Relaxed point defects in IrSi64 (R-3m)

Each is one defect in a periodic cell, named by the atoms that it adds and removes. Nearby atoms may have rearranged, and its site needn't be the most stable one. Unless it was free, the lattice is the bulk crystal's, which may come from another functional.

One interstitial Cl atom (ClIrSi64), relaxed in r2SCAN with the lattice free:
66
Lattice="-7.7267 4.4558 6.411 -7.7205 -4.4545 -6.4046 -0.002 -8.9152 6.4113" pbc="T T T"
Si -7.715 -4.444 -4.087
Si -7.713 -6.787 -3.778
Si -9.766 -3.268 -3.833
Si -5.713 -3.287 -3.682
Cl -8.343 -4.577 -1.714
Si -7.726 -10.995 -0.466
Si -13.385 -1.186 -0.459
Si -2.042 -1.173 -0.483
Si -9.628 -7.758 -0.358
Si -5.811 -7.792 -0.394
Si -11.541 -4.453 -0.364
Si -3.859 -4.435 -0.384
Si -9.642 -1.15 -0.391
Si -5.78 -1.12 -0.373
Si -7.726 -4.458 0.272
Si -7.724 -8.873 0.475
Si -5.723 -5.6 0.492
Si -11.545 -2.249 0.476
Si -7.704 -2.151 0.545
Si -3.877 -2.234 0.469
Si -9.727 -5.612 0.67
Si -11.563 -8.93 2.781
Si -3.892 -8.917 2.775
Si -5.796 -5.564 2.849
Si -13.524 -5.539 2.776
Si -1.937 -5.523 2.787
Si -3.853 -2.214 2.848
Si -9.681 1.102 2.768
Si -5.771 1.101 2.784
Si -7.725 -8.909 2.854
Si -11.583 -2.225 2.855
Si -7.724 -2.205 2.887
Si -9.712 -5.597 2.983
Si -3.869 -6.674 3.547
Si -9.645 -10.056 3.618
Si -5.803 -10.032 3.648
Si -11.643 -6.713 3.618
Si -13.531 -3.32 3.623
Si -1.907 -3.303 3.639
Si -11.6 0.005 3.639
Si -7.73 0.019 3.568
Si -3.833 0.019 3.624
Si -7.726 -6.686 3.676
Si -9.661 -3.334 3.686
Si -5.784 -3.331 3.657
Si -11.548 -6.665 5.943
Si -3.942 -6.629 5.879
Si -7.721 -0.073 5.898
Si -5.789 -3.337 6.042
Si -7.72 -6.688 6.055
Si -9.659 -3.331 6.063
Si -2.088 -7.705 6.658
Si -7.716 2.057 6.708
Si -9.66 -7.82 6.792
Si -5.782 -7.798 6.809
Si -13.379 -7.715 6.798
Si -11.602 -4.457 6.801
Si -3.846 -4.445 6.796
Si -9.652 -1.094 6.813
Si -5.78 -1.099 6.792
Si -7.722 -4.453 6.86
Si -7.724 -4.452 9.252
Si -9.697 -5.588 9.974
Si -5.758 -5.593 9.989
Si -7.734 -2.177 9.983
Ir -7.7 -4.452 12.757
